Relaxed point defects in MgCdS2 (P-4m2)

Each is one defect in a periodic cell, named by the atoms that it adds and removes. Nearby atoms may have rearranged, and its site needn't be the most stable one. Unless it was free, the lattice is the bulk crystal's, which may come from another functional.

Si in place of one S atom (Cd12Mg12S23Si, charge -2), loosely relaxed in r2SCAN:
48
Lattice="-4.0867 -8.1734 -5.7434 4.0867 -8.1734 5.7434 -8.1734 4.0867 5.7434" pbc="T T T"
Cd -5.931 -6.119 -2.956
Cd -2.266 -6.125 -2.979
Cd -2.08 -10.092 -2.873
S -2.096 -12.169 -1.42
S -6.157 -8.178 -1.258
S -2.002 -8.142 -1.281
S -6.167 -4.074 -1.271
S -1.994 -4.11 -1.293
Mg -4.066 -12.285 0.028
Mg -4.07 -8.185 0.003
Mg -4.069 -4.066 -0.032
Mg -8.216 -4.033 0.033
Mg -8.18 -8.171 0.054
Si -0.02 -14.306 1.162
S -0.035 -10.129 1.327
S -4.041 -6.108 1.334
S -4.104 -10.23 1.379
S -8.188 -6.097 1.367
S 0.042 -6.131 1.418
S 0 -2.135 1.354
S -8.131 -2.016 1.397
S -4.028 -2.036 1.362
Cd 1.978 -10.359 2.828
Cd -6.096 -6.066 2.811
Cd -6.088 -2.021 2.837
Cd -2.041 -10.284 2.883
Cd -6.151 -10.231 2.935
Cd -2.03 -6.133 2.897
Cd -1.997 -1.974 2.907
Cd 2.076 -6.141 2.99
S -6.108 -12.344 4.331
S 2 -8.292 4.304
S -6.087 -8.092 4.306
S -2.044 -8.193 4.385
S -6.1 -4.057 4.389
S -2.041 -4.075 4.404
S -6.112 -0.017 4.414
Mg -4.101 -8.206 5.738
Mg 0.027 -8.173 5.733
Mg -8.182 -8.075 5.684
Mg -8.198 3.977 5.695
Mg -4.076 -4.093 5.765
Mg -8.142 -4.027 5.755
Mg -8.15 -0.055 5.766
S -4.125 -6.157 7.076
S -0.038 -6.161 7.082
S -4.104 -2.059 7.135
Cd -2.047 -6.188 8.559

Si in place of one S atom (Cd12Mg12S23Si, charge +2), loosely relaxed in r2SCAN:
48
Lattice="-4.0867 -8.1734 -5.7434 4.0867 -8.1734 5.7434 -8.1734 4.0867 5.7434" pbc="T T T"
Cd -2.087 -9.993 -2.745
Cd -6.548 -6.213 -2.656
Cd -2.575 -5.536 -2.648
S -2.119 -7.865 -1.384
S -6.027 -4.144 -1.398
S -2.009 -12.129 -1.296
S -6.182 -8.231 -1.304
S -2.052 -3.757 -1.056
Mg -11.926 -4.286 -0.171
Mg -8.154 -4.288 -0.166
Mg -4.093 -12.192 -0.019
Mg -4.103 -8.124 0.002
Mg -0.145 -8.016 0.049
Mg -0.062 -11.888 0.062
Mg -4.118 -4.047 0.154
Mg 0.042 -4.024 0.158
S -8.328 -2.265 1.197
S -4.081 -10.164 1.347
S -8.289 -6.215 1.353
S -4.085 -6.135 1.439
S -0.004 -10.011 1.48
S 0.015 -6.057 1.475
S -4.267 -2.014 1.462
S 0.007 -1.967 1.463
Cd -6.219 -5.843 2.626
Cd -6.162 -10.463 2.725
Cd -2.123 -2.069 2.846
Cd -2.099 -10.208 2.902
Cd 2.091 -10.057 2.94
Cd -2.022 -6.112 2.969
Cd 2.063 -6.049 2.98
Cd -6.266 -2.118 3.017
S -5.94 -12.6 4.047
S -2.006 -8.198 4.424
S -2.083 -4.058 4.433
S -6.205 -0.039 4.387
S 2.23 -8.069 4.502
S -6.253 -4.191 4.458
S -6.281 -8.792 4.787
Mg -4.024 -8.29 5.735
Mg 0.099 -8.271 5.695
Mg -4.136 -4.16 5.742
Mg -4.162 -0.11 5.763
Si -6.484 -10.318 6.458
S 0.089 -6.17 6.928
S -4.19 -6.255 7.013
S -4.163 -2.129 7.104
Cd -2.04 -6.434 8.304

Si in place of one S atom (Cd12Mg12S23Si, charge +4), relaxed in r2SCAN:
48
Lattice="-4.0867 -8.1734 -5.7434 4.0867 -8.1734 5.7434 -8.1734 4.0867 5.7434" pbc="T T T"
Cd -2.097 -10.24 -2.845
Cd -6.542 -6.141 -2.503
Cd -1.754 -6.114 -2.324
S -2.104 -12.3 -1.377
S -2.061 -8.267 -1.274
S -6.165 -8.236 -1.295
S -6.118 -4.054 -1.274
S -2.062 -3.973 -1.242
Mg -0.128 -12.049 -0.123
Mg -0.107 -0.19 -0.116
Mg -4.117 -8.176 0.035
Mg -8.199 -8.174 0.058
Mg -0.059 -8.22 0.14
Mg -8.117 -4.15 0.057
Mg -4.093 -4.111 0.1
Mg -0.036 -4.034 0.132
S -8.624 -2.001 1.217
S -4.021 -10.231 1.336
S -0.052 -6.126 1.345
S -0.036 -10.277 1.439
S -4.059 -6.168 1.401
S -8.228 -6.144 1.397
S -4.187 -2.045 1.411
S -0.04 -1.979 1.428
Cd -6.174 -10.231 2.477
Cd -6.126 -5.878 2.684
Cd -2.08 -10.193 2.94
Cd 1.995 -10.193 2.904
Cd -2.015 -6.122 2.93
Cd 1.954 -6.147 2.859
Cd -2.104 -2.079 2.884
Cd -5.816 -2.035 3.254
S -2.032 -8.168 4.432
S 1.983 -8.149 4.397
S -2.085 -4.084 4.415
S -6.135 -11.995 4.487
S -6.169 -8.435 4.461
S -6.216 -4.162 4.466
S -6.184 0.106 4.46
Mg -4.035 -8.041 5.706
Mg -4.104 -4.122 5.74
Mg -0.036 -4.063 5.713
Si -6.468 -10.206 5.83
Mg -0.01 -8.199 5.777
S -4.229 -2.072 7.045
S -4.151 -6.11 7.137
S 0.06 -6.108 7.089
Cd -2.041 -6.389 8.375

Si in place of one S atom (Cd12Mg12S23Si, charge +1, atomic moments summing to 0.4 μB), relaxed in r2SCAN:
48
Lattice="-4.0867 -8.1734 -5.7434 4.0867 -8.1734 5.7434 -8.1734 4.0867 5.7434" pbc="T T T"
Cd -6.335 -6.313 -2.774
S -2.096 -7.831 -1.506
S -6.108 -4.139 -1.406
S -2.043 -4.064 -1.405
S -6.181 -8.263 -1.22
S -1.563 -12.942 -0.544
Mg -8.129 -4.051 -0.057
Mg -0.08 -0.238 -0.095
Mg -4.048 -8.159 -0.03
Mg -4.065 -4.097 -0.04
Mg -0.032 -4.11 0.007
Mg -4.016 -12.411 0.184
Si -0.568 -14.156 1.06
S -4.014 -10.247 1.285
S -0.026 -9.95 1.295
S -8.115 -6.1 1.339
S -3.989 -6.12 1.321
S -8.193 -2.027 1.314
S -4.084 -2.119 1.41
S -0.015 -2.104 1.445
S 0.077 -6.053 1.458
Cd -10.503 -1.617 2.379
Cd -10.163 -5.533 2.587
Cd -2.025 -10.26 2.848
Cd -6.062 -10.244 2.82
Cd 1.978 -10.22 2.819
Cd -6.014 -6.011 2.804
Cd -2.008 -6.14 2.912
Cd -6.172 -2.019 2.859
Cd -2.086 -2.095 2.973
S -5.887 -8.124 4.22
S -6.164 -12.239 4.429
S 1.957 -8.3 4.421
S -1.96 -8.222 4.352
S -6.108 -4.045 4.391
S -6.173 -0.014 4.432
S -1.925 -4.137 4.473
Mg -8.205 -3.858 5.642
Mg -3.95 -8.175 5.703
Mg -7.648 -7.767 5.75
Mg -4.045 -4.089 5.738
Mg -0.037 -8.256 5.827
Mg -4.161 -0.028 5.806
S -4.155 -6.146 7.062
S -4.078 -2.065 7.15
S -0.209 -6.258 7.207
Cd -2.223 -6.144 8.694
Cd -6.054 -2.206 8.684

Si in place of one S atom (Cd12Mg12S23Si, charge +3, atomic moments summing to 0.5 μB), relaxed in r2SCAN:
48
Lattice="-4.0867 -8.1734 -5.7434 4.0867 -8.1734 5.7434 -8.1734 4.0867 5.7434" pbc="T T T"
Cd -5.958 -6.246 -2.932
Cd -2.974 -6.171 -2.914
Cd -2.16 -10.211 -2.806
S -2.13 -4.193 -1.48
S -2.199 -8.11 -1.42
S -6.038 -4.166 -1.449
S -2.112 -12.276 -1.303
S -6.196 -8.2 -1.318
Mg -0.14 -4.137 -0.051
Mg -0.197 -11.975 0.047
Mg -4.162 -8.207 0.029
Mg -0.18 -8.088 -0.023
Mg -7.957 -4.295 -0.047
Mg -4.06 -4.08 -0.004
Mg -8.195 -8.181 0.052
Mg -0.183 -0.209 0.126
S -7.974 -2.063 1.078
S -0.035 -6.103 1.346
S -4.105 -10.216 1.436
S -0.06 -10.075 1.42
S -8.237 -6.173 1.447
S -4.077 -6.137 1.365
S -0.105 -2.171 1.425
S -4.18 -2.053 1.383
Cd -6.193 -10.219 2.747
Cd -6.118 -5.752 2.657
Cd 1.974 -10.234 2.932
Cd 1.944 -6.126 2.897
Cd -2.026 -6.04 2.874
Cd -2.152 -2.077 2.938
Cd -2.083 -10.183 2.968
Cd -6.039 -2.043 3.078
S 2.046 -8.16 4.42
S -1.962 -8.086 4.364
S -6.211 -4.117 4.494
S -2.11 -4.086 4.467
S -6.181 0.053 4.465
S -6.174 -11.925 4.825
S -6.176 -8.527 4.848
Mg -3.879 -7.98 5.748
Mg 0.023 -8.182 5.766
Mg -4.12 -4.064 5.809
Mg -0.068 -4.064 5.787
Si -5.971 -10.236 6.225
S 0.111 -6.124 7.12
S -4.102 -6.071 7.203
S -4.174 -2.03 7.158
Cd -1.963 -6.468 8.39

Si in place of one S atom (Cd24Mg24S47Si, atomic moments summing to 0.8 μB), relaxed in r2SCAN:
96
Lattice="8.1734 0 -11.4868 4.0867 12.2601 -5.7434 8.1734 4.0867 11.4868" pbc="T T T"
S 10.23 8.19 -12.854
S 10.22 12.221 -12.782
S 14.305 12.215 -12.773
Mg 12.257 8.177 -11.472
Mg 12.265 12.245 -11.433
Si 8.165 2.024 -10.225
S 8.176 6.117 -10.168
S 8.201 10.201 -10.154
S 16.321 14.291 -10.162
S 12.258 6.128 -10.126
S 12.257 10.203 -10.092
Cd 6.141 6.121 -8.627
Cd 10.207 6.119 -8.621
Cd 10.211 10.231 -8.585
Cd 14.316 10.221 -8.601
Cd 6.253 2.059 -8.46
Cd 10.026 2.059 -8.454
S 6.178 12.227 -7.174
S 6.138 8.167 -7.109
S 10.193 8.169 -7.102
S 14.302 8.172 -7.093
S 10.184 12.283 -7.081
S 14.297 12.274 -7.093
S 6.127 4.145 -7.031
S 10.217 4.148 -7.022
Mg 4.099 8.175 -5.757
Mg 12.244 8.174 -5.764
Mg 12.24 12.286 -5.755
Mg 16.353 12.275 -5.762
Mg 4.07 4.099 -5.722
Mg 8.173 4.124 -5.688
Mg 12.278 4.098 -5.732
Mg 8.166 8.182 -5.731
Mg 8.145 12.289 -5.705
S 4.093 2.045 -4.396
S 8.168 2.055 -4.37
S 12.243 6.146 -4.397
S 4.103 6.15 -4.394
S 4.079 10.234 -4.426
S 8.158 10.226 -4.382
S 12.215 10.231 -4.433
S 16.348 10.226 -4.419
S 12.226 14.312 -4.378
S 16.342 14.31 -4.396
S 8.161 6.162 -4.342
Cd 14.267 10.266 -2.956
Cd 6.12 2.059 -2.859
Cd 10.221 2.06 -2.862
Cd 10.221 6.14 -2.855
Cd 14.296 6.131 -2.909
Cd 6.107 10.238 -2.877
Cd 10.204 10.212 -2.867
Cd 14.288 14.314 -2.885
Cd 18.389 14.327 -2.886
Cd 6.116 6.138 -2.831
S 14.229 4.044 -1.46
S 14.237 8.213 -1.451
S 2.089 4.118 -1.425
S 10.22 12.259 -1.36
S 14.317 12.26 -1.38
S 6.109 4.089 -1.323
S 10.216 4.098 -1.334
S 6.122 8.197 -1.34
S 10.224 8.179 -1.333
Mg 16.327 8.306 -0.24
Mg 4.062 4.067 0.039
Mg 8.166 4.092 0.009
Mg 12.269 4.104 0.012
Mg 8.172 8.174 0.005
Mg 12.273 8.161 0.014
Mg 8.19 12.233 0.008
Mg 12.274 12.247 -0.029
Mg 16.359 12.258 -0.023
Mg 16.335 16.344 0.009
S 12.273 10.216 1.346
S 12.274 14.288 1.324
S 3.96 2.048 1.425
S 8.192 6.134 1.364
S 12.367 6.133 1.398
S 8.188 10.204 1.375
Cd 10.27 6.132 2.845
Cd 10.204 14.243 2.794
Cd 14.334 14.258 2.821
Cd 6.061 2.042 2.856
Cd 6.137 6.13 2.871
Cd 10.239 10.201 2.876
S 6.132 4.084 4.384
S 10.225 4.093 4.376
S 10.223 8.162 4.388
S 10.228 12.257 4.378
Mg 12.235 16.212 5.487
Mg 8.18 4.08 5.721
Mg 8.176 8.168 5.732
S 8.174 6.122 7.08
Cd 10.214 6.129 8.593
Cd 10.227 10.266 8.572

Si in place of one S atom (Cd24Mg24S47Si, charge -1, atomic moments summing to 0.4 μB), relaxed in r2SCAN:
96
Lattice="8.1734 0 -11.4868 4.0867 12.2601 -5.7434 8.1734 4.0867 11.4868" pbc="T T T"
Cd 10.234 10.277 -14.362
S 10.219 8.199 -12.859
S 10.167 12.222 -12.755
S 14.337 12.249 -12.785
Mg 12.252 8.177 -11.489
Mg 12.261 12.262 -11.498
S 8.162 6.1 -10.18
S 16.33 14.285 -10.153
Si 8.16 2.051 -10.115
S 12.232 6.131 -10.139
S 8.171 10.18 -10.14
S 12.257 10.215 -10.124
Cd 6.195 2 -8.613
Cd 10.132 2.082 -8.619
Cd 6.147 6.052 -8.615
Cd 10.177 6.081 -8.622
Cd 10.208 10.219 -8.614
Cd 14.302 10.215 -8.619
S 6.165 12.222 -7.154
S 6.13 8.136 -7.115
S 10.191 8.163 -7.118
S 14.283 8.172 -7.095
S 10.198 12.268 -7.106
S 14.3 12.265 -7.107
S 6.083 4.086 -7.035
S 10.25 4.128 -7.02
Mg 8.162 4.09 -5.755
Mg 4.095 8.186 -5.756
Mg 12.227 8.172 -5.763
Mg 12.244 12.282 -5.767
Mg 16.347 12.273 -5.76
Mg 12.277 4.098 -5.718
Mg 8.161 8.173 -5.746
Mg 8.161 12.29 -5.72
S 4.071 2.039 -4.383
S 8.163 2.046 -4.389
S 8.161 6.138 -4.382
S 4.09 6.156 -4.402
S 12.25 6.151 -4.387
S 4.079 10.241 -4.435
S 8.15 10.219 -4.398
S 12.213 10.232 -4.434
S 16.329 10.229 -4.413
S 12.288 14.309 -4.395
S 16.359 14.308 -4.402
Cd 6.119 2.054 -2.878
Cd 10.207 2.051 -2.886
Cd 6.12 6.148 -2.866
Cd 10.205 6.134 -2.874
Cd 14.288 6.136 -2.868
Cd 10.19 10.213 -2.881
Cd 14.258 10.248 -2.932
Cd 6.098 10.28 -2.875
Cd 18.393 10.272 -2.914
Cd 10.243 14.302 -2.866
Cd 14.325 14.315 -2.877
S 14.227 4.045 -1.436
S 2.104 4.133 -1.434
S 6.126 4.098 -1.359
S 10.204 4.087 -1.362
S 6.116 8.202 -1.364
S 10.203 8.177 -1.355
S 14.241 8.217 -1.423
S 10.235 12.247 -1.352
S 14.309 12.258 -1.373
Mg 16.356 8.194 -0.185
Mg 4.086 4.067 0.017
Mg 8.165 4.091 -0.005
Mg 12.244 4.11 0.01
Mg 12.251 8.136 0.015
Mg 8.157 8.17 -0.006
Mg 8.191 12.231 0.006
Mg 12.276 12.231 -0.008
Mg 16.354 12.24 -0.016
Mg 16.312 16.33 0.032
S 12.269 10.196 1.35
S 12.261 14.277 1.34
S 4.145 2.05 1.381
S 8.123 6.13 1.351
S 12.184 6.121 1.378
S 8.187 10.194 1.374
Cd 10.198 14.253 2.826
Cd 6.089 6.123 2.872
Cd 10.173 6.125 2.872
Cd 10.238 10.185 2.878
Cd 14.313 14.254 2.855
S 6.137 4.089 4.401
S 10.196 4.081 4.401
S 10.19 8.162 4.41
S 10.22 12.243 4.381
Mg 8.15 8.167 5.749
Mg 8.167 4.078 5.756
Mg 12.234 8.177 5.765
S 8.161 6.125 7.103
Cd 10.207 6.127 8.624
Mg 8.139 4.067 11.315
